Relaxed structures: Cmcm YSi(001) on Pm-3m NbO(100)

4 cells of YSi(001) on 5 of NbO(100), with [100] along [010]; the film is strained by +0.0% and −1.6% in the plane and +0.9% along its normal. The learned potential PET-MAD placed the film on the substrate, for up to three pairs of terminations. DFT then relaxed up to 6 Å on each side of the interface, with the rest of the substrate held and the rest of the film rigid, and the same atoms of each slab alone.

The interface (45 Nb, 45 O, 24 Si and 24 Y atoms), relaxed in r2SCAN+rVV10:
138
Lattice="4.2084 0 0 0 21.0419 0 0 0 35.84" pbc="T T F"
O 2.096 0.006 6.556
O 4.202 2.11 6.557
O 2.096 4.214 6.556
O 4.202 6.318 6.557
O 2.096 8.422 6.556
O 4.202 10.527 6.557
O 2.096 12.631 6.556
O 4.202 14.735 6.557
O 2.096 16.839 6.556
O 4.202 18.943 6.557
Nb 2.103 2.116 6.686
Nb 2.103 6.325 6.686
Nb 2.103 10.533 6.686
Nb 2.103 14.741 6.686
Nb 2.103 18.95 6.686
Nb 4.204 2.11 8.578
Nb 2.101 4.202 8.579
Nb 4.204 6.319 8.578
Nb 2.101 8.41 8.579
Nb 4.204 10.527 8.578
Nb 2.101 12.619 8.579
Nb 4.204 14.736 8.578
Nb 2.101 16.827 8.579
Nb 4.204 18.944 8.578
Nb 2.101 21.035 8.579
O 4.204 0.006 8.748
O 4.204 4.214 8.748
O 4.204 8.423 8.748
O 4.204 12.631 8.748
O 4.204 16.84 8.748
O 2.093 0.007 10.772
Nb 2.101 2.11 10.844
O 4.203 2.107 10.773
O 2.093 4.215 10.772
Nb 2.101 6.318 10.844
O 4.203 6.315 10.773
O 2.093 8.424 10.772
Nb 2.101 10.526 10.844
O 4.203 10.524 10.773
O 2.093 12.632 10.772
Nb 2.101 14.735 10.844
O 4.203 14.732 10.773
O 2.093 16.84 10.772
Nb 2.101 18.943 10.844
O 4.203 18.94 10.773
Nb 4.202 6.322 12.85
O 4.203 -0.001 12.913
Nb 4.202 2.104 12.872
Nb 2.098 4.204 12.854
O 4.202 4.211 12.9
Nb 2.098 8.433 12.859
O 4.202 8.432 12.904
Nb 4.202 10.534 12.897
Nb 2.098 12.634 12.873
O 4.203 12.636 12.903
Nb 4.202 14.74 12.89
Nb 2.098 16.826 12.884
O 4.203 16.838 12.922
Nb 4.202 18.936 12.874
Nb 2.098 21.038 12.857
O 2.098 4.221 14.925
Nb 2.098 6.338 14.949
O 4.203 6.333 14.925
O 2.098 21.014 14.947
Nb 2.098 2.097 14.967
O 4.203 2.094 14.984
O 2.098 8.445 14.961
O 4.203 10.522 15.004
Nb 2.098 10.563 14.964
O 2.098 12.654 14.97
Nb 2.099 14.744 14.997
O 4.203 14.708 14.966
O 2.098 16.831 14.999
Nb 2.098 18.917 15.015
O 4.203 18.966 14.963
O 4.203 16.782 16.701
O 4.202 12.652 16.805
O 4.202 4.208 16.907
Nb 2.098 0.11 17.034
Nb 2.098 4.183 16.996
Nb 4.202 6.385 16.993
Nb 2.098 8.471 17.048
O 4.202 8.512 16.999
O 4.202 20.957 17.034
Nb 4.202 2.058 17.115
Nb 2.098 12.605 17.129
Nb 4.202 18.825 17.064
Nb 4.203 10.632 17.204
Nb 4.202 14.724 17.152
Nb 2.098 16.837 17.176
Si 2.098 6.405 18.721
Si 2.098 2.063 18.944
Si 2.098 10.727 18.962
Si 4.202 16.728 19.242
Y 4.202 4.387 19.32
Y 4.203 20.686 19.473
Y 4.202 8.535 19.55
Y 2.098 14.645 19.568
Y 4.202 12.072 20.907
Y 2.098 17.74 21.246
Si 2.098 9.875 21.347
Si 4.202 15.47 21.4
Si 2.098 20.705 21.537
Y 4.202 1.941 21.583
Y 2.098 6.809 21.637
Si 4.202 4.855 21.929
Si 2.098 11.682 23.208
Y 2.098 14.658 23.323
Y 4.202 9.396 23.378
Si 4.202 16.977 23.362
Y 4.202 19.915 23.402
Si 2.098 1.125 23.466
Y 2.098 4.058 23.612
Si 4.202 6.462 23.584
Y 4.203 1.824 25.391
Si 4.202 4.826 25.374
Y 2.099 7.085 25.391
Si 2.098 10.087 25.374
Y 4.203 12.345 25.391
Si 4.202 15.347 25.374
Y 2.099 17.606 25.391
Si 2.098 20.608 25.374
Si 2.098 1.117 27.328
Y 2.098 4.1 27.333
Si 4.202 6.377 27.328
Y 4.203 9.361 27.333
Si 2.098 11.638 27.328
Y 2.098 14.621 27.333
Si 4.202 16.898 27.328
Y 4.203 19.881 27.333
Y 4.201 1.745 29.248
Y 2.096 7.005 29.248
Y 4.201 12.266 29.248
Y 2.096 17.526 29.248
Si 4.202 4.957 29.259
Si 2.097 10.218 29.259
Si 4.202 15.478 29.259
Si 2.097 20.739 29.259

The strained slab of Cmcm YSi(001) alone (24 Si and 24 Y atoms), relaxed in r2SCAN+rVV10:
48
Lattice="4.2084 0 0 0 21.0419 0 0 0 23.04" pbc="T T F"
Si 2.1 0.846 6.624
Y 2.1 4.051 6.642
Si 4.204 6.106 6.624
Y 4.204 9.311 6.642
Si 2.1 11.367 6.624
Y 2.1 14.572 6.642
Si 4.204 16.628 6.624
Y 4.204 19.832 6.642
Y 4.204 1.702 8.566
Si 4.204 4.714 8.574
Y 2.1 6.962 8.566
Si 2.1 9.974 8.574
Y 4.204 12.223 8.566
Si 4.204 15.235 8.574
Y 2.1 17.483 8.566
Si 2.1 20.495 8.574
Si 2.1 1.007 10.55
Y 2.1 3.975 10.523
Si 4.204 6.268 10.55
Y 4.204 9.236 10.523
Si 2.1 11.528 10.55
Y 2.1 14.496 10.523
Si 4.204 16.788 10.55
Y 4.204 19.756 10.523
Y 4.205 1.666 12.486
Si 4.204 4.668 12.469
Y 2.1 6.927 12.486
Si 2.099 9.928 12.469
Y 4.205 12.187 12.486
Si 4.204 15.189 12.469
Y 2.1 17.448 12.486
Si 2.099 20.449 12.469
Si 2.1 0.959 14.423
Y 2.1 3.942 14.428
Si 4.204 6.219 14.423
Y 4.204 9.202 14.428
Si 2.1 11.479 14.423
Y 2.1 14.463 14.428
Si 4.204 16.74 14.423
Y 4.204 19.723 14.428
Y 4.202 1.586 16.343
Y 2.098 6.847 16.343
Y 4.202 12.107 16.343
Y 2.098 17.368 16.343
Si 4.203 4.799 16.354
Si 2.099 10.059 16.354
Si 4.203 15.32 16.354
Si 2.099 20.581 16.354

The interface (45 Nb, 45 O, 24 Si and 24 Y atoms), relaxed in r2SCAN+rVV10:
138
Lattice="4.2084 0 0 0 21.0419 0 0 0 38.4" pbc="T T F"
O 4.2 0.013 7.64
O 4.2 4.221 7.64
O 4.2 8.43 7.64
O 4.2 12.638 7.64
O 4.2 16.846 7.64
Nb 4.202 2.119 8.201
Nb 2.091 4.194 8.202
Nb 4.202 6.328 8.201
Nb 2.091 8.402 8.202
Nb 4.202 10.536 8.201
Nb 2.091 12.611 8.202
Nb 4.202 14.745 8.201
Nb 2.091 16.819 8.202
Nb 4.202 18.953 8.201
Nb 2.091 21.028 8.202
Nb 2.103 2.11 10.091
Nb 2.103 6.318 10.091
Nb 2.103 10.527 10.091
Nb 2.103 14.735 10.091
Nb 2.103 18.944 10.091
O 2.093 0.004 10.254
O 4.205 2.092 10.254
O 2.093 4.212 10.254
O 4.205 6.3 10.254
O 2.093 8.421 10.254
O 4.205 10.509 10.254
O 2.093 12.629 10.254
O 4.205 14.717 10.254
O 2.093 16.837 10.254
O 4.205 18.926 10.254
O 4.205 0.001 12.352
Nb 0 2.104 12.38
Nb 2.103 4.193 12.38
O 4.205 4.209 12.352
Nb 0 6.312 12.38
Nb 2.103 8.402 12.38
O 4.205 8.418 12.352
Nb 0 10.521 12.38
Nb 2.103 12.61 12.38
O 4.205 12.626 12.352
Nb 0 14.729 12.38
Nb 2.103 16.819 12.38
O 4.205 16.834 12.352
Nb 0 18.938 12.38
Nb 2.103 21.027 12.38
Nb 2.091 2.101 14.448
Nb 2.131 6.297 14.424
Nb 2.079 10.501 14.4
O 2.104 12.618 14.428
Nb 2.124 14.739 14.41
Nb 2.107 18.94 14.427
O 4.198 2.084 14.486
O 2.106 4.202 14.498
O 0.022 6.286 14.477
O 2.106 8.407 14.459
O 4.187 10.496 14.465
O 0.018 14.737 14.472
O 2.1 16.834 14.482
O 0.002 18.947 14.489
O 2.092 21.038 14.492
O 0.011 8.416 16.489
Nb 2.098 12.614 16.516
O 4.204 12.622 16.452
O 0.015 16.83 16.524
O 4.181 21.029 16.537
Nb 4.184 2.093 16.621
O 0.016 4.198 16.554
Nb 0.049 6.315 16.609
Nb 2.113 8.412 16.592
Nb 4.174 10.517 16.584
Nb 0.028 14.726 16.59
Nb 2.126 16.845 16.627
Nb 4.181 18.928 16.646
Nb 2.078 21.022 16.645
Nb 2.124 4.191 16.67
O 2.126 12.624 18.529
Nb 2.296 14.605 18.529
Nb 2.357 6.456 18.627
O 2.116 8.491 18.632
Nb 1.88 10.602 18.56
O 4.088 1.896 18.668
Nb 1.978 2.11 18.676
O 2.075 4.244 18.745
O 0.212 6.196 18.654
O 4.033 10.452 18.656
O 0.116 14.776 18.69
O 1.953 16.719 18.664
Nb 2.116 18.794 18.725
O 0.02 19.156 18.684
O 2.094 20.99 18.735
Y 3.832 0.007 20.304
Y 0.925 4.945 20.747
Y 0.898 15.993 20.669
Y 3.582 10.045 20.941
Si 1.417 12.112 21.033
Si 3.055 7.063 21.203
Si 3.193 18.071 21.193
Si 1.437 2.076 21.257
Y 3.367 13.188 22.813
Si 3.161 16.307 22.901
Si 1.308 0.479 22.983
Si 3.196 5.61 23.033
Si 1.293 10.854 23.046
Y 3.416 2.684 23.104
Y 1.105 7.862 23.083
Y 1.118 18.587 23.06
Si 1.222 12.498 24.885
Y 1.151 15.474 24.875
Si 1.24 1.958 24.996
Y 1.17 4.921 25.012
Si 3.255 7.201 24.991
Y 3.324 10.188 24.981
Si 3.258 17.733 24.971
Y 3.323 20.735 24.968
Si 1.192 0.363 26.897
Y 3.297 2.621 26.914
Si 3.296 5.623 26.897
Y 1.192 7.882 26.914
Si 1.192 10.884 26.897
Y 3.297 13.142 26.914
Si 3.296 16.144 26.897
Y 1.192 18.403 26.914
Si 1.192 1.914 28.851
Y 1.192 4.897 28.856
Si 3.296 7.174 28.851
Y 3.296 10.158 28.856
Si 1.192 12.435 28.851
Y 1.192 15.418 28.856
Si 3.296 17.695 28.851
Y 3.296 20.678 28.856
Si 1.191 0.494 30.782
Y 3.295 2.542 30.771
Si 3.295 5.754 30.782
Y 1.19 7.802 30.771
Si 1.191 11.015 30.782
Y 3.295 13.063 30.771
Si 3.295 16.275 30.782
Y 1.19 18.323 30.771
